Relaxed surfaces of BiSe2 (C2/m)

Miller indices refer to the conventional cell with roughly a = 16.7 Å, b = 4.1 Å, c = 12.0 Å, beta = 127.7°. A slab's termination, or an adsorbate's site, needn't be the most stable one. Unless it was free, the lattice is the bulk crystal's, which may come from another functional.

A (310) slab (16 Bi and 32 Se atoms), relaxed in r2SCAN+rVV10:
48
Lattice="10.4468 0 0 -4.5604 10.5344 0 0 0 25.7985" pbc="T T F"
Se 2.917 9.971 7.13
Se 6.346 8.958 7.442
Bi 0.315 9.704 7.96
Se 3.343 2.633 8.081
Se -1.872 5.183 8.137
Bi 1.03 4.223 8.38
Se -0.048 1.808 8.483
Bi 7.775 2.662 8.746
Se 4.905 4.323 8.652
Bi 4.099 8.23 8.812
Se -2.5 8.733 9.137
Se 0.965 7.572 9.422
Se 5.123 0.678 10.222
Se 3.869 10.293 10.697
Bi 2.095 0.509 10.765
Bi -1.763 5.94 10.857
Se 0.918 4.177 11.121
Se 5.967 6.62 11.266
Se 7.85 3.295 11.404
Bi 4.981 4.124 11.471
Se 2.544 5.737 11.868
Bi 1.255 9.117 11.864
Se 5.667 10.087 12.209
Se -1.525 9.003 12.414
Se 2.512 2.121 13.385
Se 5.767 1.037 13.59
Bi -0.268 2.006 13.934
Se -1.557 5.386 13.93
Bi 6.452 6.999 14.328
Se 3.583 7.829 14.394
Se 5.466 4.503 14.533
Se 0.069 6.946 14.677
Bi 2.75 5.184 14.942
Bi 3.451 0.08 15.033
Se 7.564 0.831 15.101
Se -4.137 10.446 15.577
Se 0.022 3.552 16.377
Se 3.487 2.391 16.662
Bi 7.335 2.894 16.986
Se 6.528 6.801 17.146
Bi 3.659 8.461 17.053
Se 1.034 9.316 17.316
Bi -0.044 6.901 17.418
Se 2.858 5.941 17.662
Se -2.356 8.491 17.717
Bi 0.672 1.42 17.839
Se 5.087 2.166 18.356
Se 8.516 1.152 18.669

A (51-2) slab (20 Bi and 40 Se atoms), relaxed in r2SCAN+rVV10 with the first 23 atoms held:
60
Lattice="9.8544 0 0 3.0759 12.9999 0 0 0 27.5901" pbc="T T F"
Bi 8.055 7.766 12.443
Se 1.76 3.909 12.541
Bi 9.578 1.7 12.552
Se 7.266 10.6 12.637
Se 7.865 4.827 12.706
Se 11.371 12.087 12.794
Se 2.001 0.413 13.328
Se 5.506 7.672 13.415
Se 6.106 1.9 13.484
Se 11.612 8.59 13.58
Bi 3.793 10.799 13.57
Bi 5.316 4.733 13.679
Bi 8.935 10.891 15.049
Se 2.639 7.034 15.147
Se 5.069 0.724 15.243
Bi 10.458 4.825 15.158
Se 8.745 7.952 15.312
Se 9.174 2.211 15.4
Se 2.88 3.537 15.934
Se 6.386 10.797 16.022
Se 6.985 5.024 16.091
Bi 1.597 0.924 16.176
Se 12.491 11.714 16.187
Se 5.988 4.453 7.225
Se 9.528 11.564 7.386
Bi 6.382 1.797 7.496
Se 9.545 5.773 7.574
Bi 10.377 8.362 7.727
Se 7.399 8.603 8.025
Se 3.154 7.261 8.107
Se 3.768 1.423 8.166
Se 9.743 2.524 8.425
Bi 1.931 4.674 8.618
Bi 7.186 11.461 8.564
Bi 7.279 4.749 9.59
Se 0.749 0.866 9.887
Se 6.515 7.512 9.908
Bi 11.641 11.686 10.065
Se 6.917 1.716 10.18
Se 10.474 8.951 10.381
Se 4.17 10.395 10.617
Se 4.671 4.64 10.777
Bi 3.135 7.77 10.849
Bi 4.283 1.849 10.954
Se 10.77 5.531 11.046
Se 8.373 11.935 11.04
Bi 6.208 7.726 16.446
Bi 6.609 1.196 17.535
Bi 11.426 7.981 17.532
Se 3.535 10.08 17.641
Se 5.973 3.88 17.901
Se 9.665 11.138 17.868
Se 10.128 5.328 17.972
Bi 2.713 4.292 18.557
Se 3.772 6.831 18.588
Bi 7.188 10.531 18.654
Se 0.892 1.752 18.839
Se 7.545 7.918 18.843
Se 2.642 0.274 19.449
Se 4.737 1.341 19.646

A (31-3) slab (16 Bi and 32 Se atoms), relaxed in r2SCAN+rVV10 with the first 14 atoms held:
48
Lattice="10.4468 0 0 2.9047 11.1055 0 0 0 26.2704" pbc="T T F"
Se 6.293 6.709 11.149
Bi 10.487 6.148 11.435
Bi 3.774 7.614 12.513
Se 7.968 7.053 12.8
Bi 9.214 10.663 12.986
Se 8.774 1.174 13.055
Se 6.33 10.025 13.129
Se 11.42 7.925 13.285
Se 10.8 4.147 13.542
Se 5.442 2.046 13.697
Bi 2.558 1.409 13.84
Se 2.999 10.897 13.771
Se 3.804 5.019 14.026
Bi 7.999 4.458 14.313
Se 3.324 4.543 7.201
Se 8.546 1.984 7.316
Bi 1.061 2.932 7.512
Se 10.398 5.303 7.714
Se 5.371 7.43 7.687
Se 4.941 2.983 7.923
Bi 7.762 4.465 8.056
Se 8.745 8.032 8.317
Bi 2.762 7.455 8.617
Bi 6.476 8.961 9.539
Se 10.474 8.615 9.826
Bi 8.733 1.07 10.005
Se 5.953 0.499 10.159
Se 0.866 2.76 10.257
Se 3.428 9.469 10.352
Se 7.991 3.666 10.681
Se 2.892 5.711 10.721
Se 2.641 1.296 10.791
Bi 4.994 2.95 10.769
Bi 11.79 5.897 15.403
Se 5.529 5.496 15.577
Bi 6.596 9.169 15.75
Se 9.295 10.621 15.894
Se 3.908 8.328 16.144
Se 8.897 6.273 16.181
Se 8.26 2.497 16.405
Se 2.921 0.507 16.518
Bi 13.215 10.702 16.518
Se 10.949 9.133 16.676
Se 1.373 3.454 16.886
Bi 5.202 3.298 17.265
Bi 9.009 4.338 18.147
Se 2.961 4.347 18.4
Se 6.486 4.613 19.165

A (51-4) slab (20 Bi and 40 Se atoms), relaxed in r2SCAN+rVV10 with the first 23 atoms held:
60
Lattice="11.4791 0 0 -4.9081 12.4245 0 0 0 26.5862" pbc="T T F"
Se 7.663 8.966 11.159
Bi 3.791 5.299 11.475
Se 3.384 8.191 11.58
Se -0.428 7.903 11.912
Bi -0.836 10.795 12.017
Se 6.772 7.128 12.333
Se 6.772 3.629 12.506
Se 4.31 1.28 12.727
Bi 8.96 5.223 12.857
Bi 8.118 1.039 12.975
Se 1.289 4.982 13.106
Se 10.307 2.633 13.327
Se 5.398 11.558 13.5
Bi 1.527 7.892 13.816
Se 1.119 10.783 13.921
Se -2.693 10.496 14.253
Bi 1.808 0.963 14.358
Se 4.508 9.72 14.674
Se 4.507 6.222 14.847
Se 2.046 3.872 15.068
Bi 6.695 7.815 15.198
Bi 5.854 3.631 15.317
Se -0.976 7.575 15.447
Se 4.09 2.806 7.14
Bi 3.739 5.814 7.577
Se 6.396 10.919 7.722
Se 3.692 8.636 7.878
Bi -2.753 12.18 8.381
Se 0.711 12.237 8.433
Bi 7.744 8.15 8.542
Se -1.571 9.788 8.531
Se -1.561 6.385 8.748
Bi 5.773 2.502 9.091
Se 5.714 5.617 9.346
Se 1.849 5.341 9.521
Bi 1.565 8.37 9.575
Se 9.017 4.597 9.988
Se 9.044 1.063 10.064
Bi 5.358 10.898 10.292
Se 1.616 11.191 10.363
Bi -0.38 2.655 10.678
Se 3.527 2.368 10.768
Se -3.84 12.394 10.933
Se 8.003 5.234 15.723
Se 8.035 1.756 15.82
Bi -0.733 10.349 16.173
Se 3.771 0.915 16.251
Se -0.048 0.744 16.584
Bi -0.154 3.867 16.737
Se 2.25 12.344 16.989
Se 0.023 6.547 17.338
Bi 4.412 10.561 17.303
Se 2.235 9.007 17.441
Bi 3.6 6.595 17.471
Se 5.859 7.954 17.956
Se -2.806 10.06 18.083
Se 5.369 4.22 18.194
Bi 1.979 0.246 18.266
Se 1.483 4.111 19.01
Se 3.572 3.037 19.146

A (51-3) slab (20 Bi and 40 Se atoms), relaxed in r2SCAN+rVV10 with the first 22 atoms held:
60
Lattice="9.8544 0 0 -1.3207 13.2934 0 0 0 26.4893" pbc="T T F"
Bi 0.92 9.209 11.03
Se 2.589 6.787 11.221
Bi 6.061 7.741 11.232
Se 5.657 4.847 11.293
Se 7.218 10.487 11.613
Se 6.777 1.595 12.328
Se 8.338 7.234 12.647
Bi 7.934 4.341 12.709
Se 1.552 5.295 12.72
Bi 3.221 2.872 12.91
Se 0.672 1.937 13.194
Se 3.91 0.023 13.295
Bi 0.04 12.381 13.579
Se 4.777 8.019 13.842
Se 1.709 9.959 13.769
Bi 5.182 10.912 13.781
Se 7.659 0.365 14.162
Se 5.898 4.767 14.876
Se 7.459 10.406 15.196
Bi 7.055 7.513 15.258
Se 0.672 8.467 15.269
Bi 2.341 6.044 15.459
Se 2.559 12.548 7.522
Se 0.249 1.065 7.553
Se 7.06 9.2 7.872
Bi -0.09 11.93 7.892
Se 4.382 6.952 8.052
Se 1.151 8.836 8.145
Bi 3.75 9.681 8.07
Se 3.569 3.618 8.542
Bi 1.97 6 8.64
Se 6.522 1.602 8.722
Bi 6.627 4.37 8.823
Se 8.013 7.497 9.108
Se 6.53 11.674 9.7
Bi 8.882 1.197 10.018
Se 9.116 4.134 10.038
Se 2.682 2.185 10.17
Bi 3.108 13.161 10.19
Se 0.421 12.096 10.583
Se 3.546 10.083 10.768
Se -0.285 5.17 15.721
Se 2.84 3.158 15.906
Bi 0.153 2.092 16.299
Se 0.579 13.069 16.319
Bi 5.554 0.763 16.471
Se 4 11.119 16.452
Se 6.586 3.58 16.789
Se 5.103 7.756 17.381
Bi 6.489 10.884 17.666
Se 7.914 0.358 17.767
Bi 1.292 9.253 17.85
Se -0.308 11.635 17.947
Se 2.11 6.417 18.345
Bi -0.489 5.573 18.42
Se 8.734 8.301 18.437
Bi 3.351 3.323 18.598
Se 6.055 6.054 18.617
Se 4.333 0.895 18.937
Se 0.702 2.705 18.967

A (51-3) slab (20 Bi and 40 Se atoms), relaxed in r2SCAN+rVV10 with the first 22 atoms held:
60
Lattice="9.8544 0 0 -1.3207 13.2934 0 0 0 26.4893" pbc="T T F"
Bi 0.92 9.209 11.03
Se 2.589 6.787 11.221
Bi 6.061 7.741 11.232
Se 5.657 4.847 11.293
Se 7.218 10.487 11.613
Se 6.777 1.595 12.328
Se 8.338 7.234 12.647
Bi 7.934 4.341 12.709
Se 1.552 5.295 12.72
Bi 3.221 2.872 12.91
Se 0.672 1.937 13.194
Se 3.91 0.023 13.295
Bi 0.04 12.381 13.579
Se 4.777 8.019 13.842
Se 1.709 9.959 13.769
Bi 5.182 10.912 13.781
Se 7.659 0.365 14.162
Se 5.898 4.767 14.876
Se 7.459 10.406 15.196
Bi 7.055 7.513 15.258
Se 0.672 8.467 15.269
Bi 2.341 6.044 15.459
Se 2.575 12.548 7.527
Se 0.257 1.064 7.558
Se 7.066 9.253 7.863
Bi -0.072 11.932 7.889
Se 4.389 6.951 8.044
Se 1.16 8.839 8.144
Bi 3.761 9.684 8.071
Se 3.571 3.62 8.538
Bi 1.975 6.006 8.637
Se 6.532 1.607 8.715
Bi 6.625 4.358 8.824
Se 8.01 7.552 9.1
Se 6.469 11.723 9.758
Bi 8.894 1.204 10.027
Se 9.12 4.142 10.042
Se 2.697 2.183 10.169
Bi 3.128 13.157 10.198
Se 0.426 12.098 10.583
Se 3.544 10.079 10.77
Se -0.283 5.175 15.719
Se 2.836 3.156 15.907
Bi 0.133 2.097 16.291
Se 0.565 13.071 16.321
Se 3.996 11.111 16.447
Bi 5.543 0.757 16.462
Se 6.646 3.53 16.731
Se 5.105 7.701 17.39
Bi 6.491 10.896 17.665
Se 7.904 0.353 17.775
Bi 1.286 9.248 17.853
Se -0.31 11.633 17.951
Se 2.102 6.415 18.345
Bi -0.5 5.569 18.419
Se 8.727 8.303 18.445
Bi 3.333 3.322 18.601
Se 6.05 6 18.626
Se 4.325 0.897 18.932
Se 0.686 2.706 18.962

A (31-1) slab (16 Bi and 32 Se atoms), relaxed in r2SCAN+rVV10 with the first 17 atoms held:
48
Lattice="9.8544 0 0 2.1966 10.2133 0 0 0 27.3364" pbc="T T F"
Se 2.88 1.357 11.534
Se 2.639 4.939 11.666
Se 6.985 2.754 12.065
Se 8.745 5.784 12.059
Bi 8.935 8.693 12.555
Bi 6.196 5.444 12.976
Se 5.948 1.169 13.466
Se 6.386 8.354 13.471
Se 2.637 9.198 13.865
Se 10.053 2.567 13.997
Bi 2.476 1.124 14.418
Bi 1.483 5.156 14.43
Se 3.76 3.713 14.851
Se 3.519 7.295 14.983
Se 7.865 5.111 15.383
Se 9.624 8.14 15.377
Bi 7.617 0.835 15.872
Se 10.446 8.091 7.319
Se 10.634 4.588 7.434
Bi 9.413 0.277 8.031
Bi 2.619 6.556 8.033
Se 4.17 9.257 8.222
Se 1.825 2.683 8.37
Se 7.743 3.466 8.627
Se 6.064 0.43 8.673
Bi 8.089 6.114 9.359
Bi 5.383 2.878 9.773
Se 7.34 9.055 10.137
Se 5.499 6.029 10.19
Se 1.772 6.885 10.64
Se 9.236 0.154 10.737
Bi 0.654 2.802 10.964
Bi 4.053 8.986 10.99
Bi 7.073 7.75 16.426
Se 6.745 3.554 16.733
Se 5.053 0.518 16.784
Se 1.35 1.244 17.116
Se 10.907 4.907 17.282
Bi 2.524 7.619 17.549
Bi 3.418 3.651 17.618
Se 4.589 6.08 18.241
Se 4.458 9.55 18.194
Se 8.326 0.33 18.644
Se 8.719 7.337 18.702
Bi 8.115 3.501 19.162
Bi 5.794 0.119 19.399
Se 5.759 2.787 20.187
Se 7.49 5.973 20.167

A (51-3) slab (20 Bi and 40 Se atoms), relaxed in r2SCAN+rVV10 with the first 20 atoms held:
60
Lattice="9.8544 0 0 -1.3207 13.2934 0 0 0 27.5963" pbc="T T F"
Se 7.218 10.487 11.613
Se 6.777 1.595 12.328
Se 8.338 7.234 12.647
Bi 7.934 4.341 12.709
Se 1.552 5.295 12.72
Bi 3.221 2.872 12.91
Se 0.672 1.937 13.194
Se 3.91 0.023 13.295
Bi 0.04 12.381 13.579
Se 4.777 8.019 13.842
Se 1.709 9.959 13.769
Bi 5.182 10.912 13.781
Se 7.659 0.365 14.162
Se 5.898 4.767 14.876
Se 7.459 10.406 15.196
Bi 7.055 7.513 15.258
Se 0.672 8.467 15.269
Bi 2.341 6.044 15.459
Se -0.208 5.109 15.743
Se 3.031 3.195 15.844
Se 4.265 6.815 8.043
Se 1.103 8.82 8.028
Bi 4.051 9.448 8.032
Se 6.907 9.219 8.147
Se 3.452 3.595 8.532
Se 6.53 1.509 8.691
Bi 1.766 6.124 8.765
Bi 6.447 4.297 8.9
Se 7.834 7.174 8.944
Se 2.527 2.167 10.146
Se 8.997 4.142 10.079
Se 6.085 11.939 10.125
Bi 8.638 1.16 10.32
Se 0.267 12.131 10.521
Bi 2.851 13.05 10.54
Bi 0.717 9.363 10.696
Se 3.413 10.027 10.688
Bi 6.138 7.773 11.129
Se 2.533 6.893 11.303
Se 5.542 4.824 11.421
Bi 0.523 2.198 16.279
Se 0.82 13.092 16.313
Bi 5.476 0.662 16.542
Se 4.031 11.1 16.484
Se 6.78 3.455 16.633
Se 5.131 7.984 17.494
Se 8.003 0.362 17.627
Bi 6.478 10.531 17.702
Bi 1.411 9.254 17.818
Se -0.154 11.6 17.848
Se 2.172 6.337 18.347
Bi -0.455 5.568 18.473
Se 8.855 8.378 18.542
Bi 4.94 3.943 18.66
Se 1.098 2.958 18.971
Se 6.182 6.509 19.013
Se 4.571 1.032 19.057
Bi 7.332 1.009 20.203
Se 7.049 3.645 20.347
Se 0.258 1.382 20.469

A (100) slab (8 Bi and 16 Se atoms), relaxed in r2SCAN+rVV10 with the first 9 atoms held:
24
Lattice="4.163 0 0 0 12.0674 0 0 0 27.1102" pbc="T T F"
Se 2.081 11.934 11.563
Bi 0 2.761 11.719
Se 0 5.428 12.299
Bi 0 10.311 12.896
Se 2.081 8.251 13.234
Se 2.081 2.961 13.876
Se 2.081 0.79 14.846
Se 2.081 7.568 15.488
Bi 0 5.508 15.826
Se 0 6.02 8.146
Se 0 8.36 8.137
Se 0 0.42 8.259
Bi 2.081 10.919 9.057
Se 2.081 3.267 9.759
Bi 2.081 5.924 10.286
Se 0 8.544 10.563
Se 0 10.461 16.153
Se 2.081 3.813 16.974
Bi 0 1.105 17.259
Bi 2.081 9.482 17.741
Se 0 6.799 18.253
Se 2.081 0 18.884
Bi 2.081 4.669 19.493
Se 0 2.843 19.903

A (11-1) slab (12 Bi and 24 Se atoms), relaxed in r2SCAN+rVV10 with the first 14 atoms held:
36
Lattice="8.6299 0 0 -0.5001 9.8417 0 0 0 26.1038" pbc="T T F"
Se 0.512 0.027 11.011
Se 7.159 2.797 11.161
Se 3.44 7.6 11.349
Bi 6.109 5.296 11.485
Bi 5.068 0.095 12.191
Se 1.991 4.454 12.438
Se 4.131 3.524 12.764
Bi 1.053 7.883 13.011
Bi 0.012 2.682 13.717
Se 2.682 0.379 13.853
Se 7.592 5.181 14.041
Se 5.609 7.951 14.191
Se 7.638 8.938 14.943
Se 6.155 1.866 15.092
Se 8.244 3.308 7.18
Se 4.558 8.535 7.369
Bi 7.05 5.594 7.555
Se 2.88 5.375 8.289
Bi 5.985 1.002 8.464
Se 4.937 4.377 8.866
Bi 2.374 8.46 9.009
Se 3.609 1.205 9.822
Bi 1.059 3.574 9.757
Se -0.119 6.077 9.825
Se 6.685 8.938 10.061
Se 2.366 6.64 15.188
Bi 5.025 4.386 15.89
Bi 3.425 8.823 16.33
Se 1.024 3.496 16.354
Bi -0.259 7.174 16.977
Se 3.124 2.703 17.06
Bi 7.683 1.711 17.339
Se 1.15 9.205 17.919
Se 4.534 6.854 17.975
Se 6.438 3.906 18.2
Se 6.393 8.176 18.596
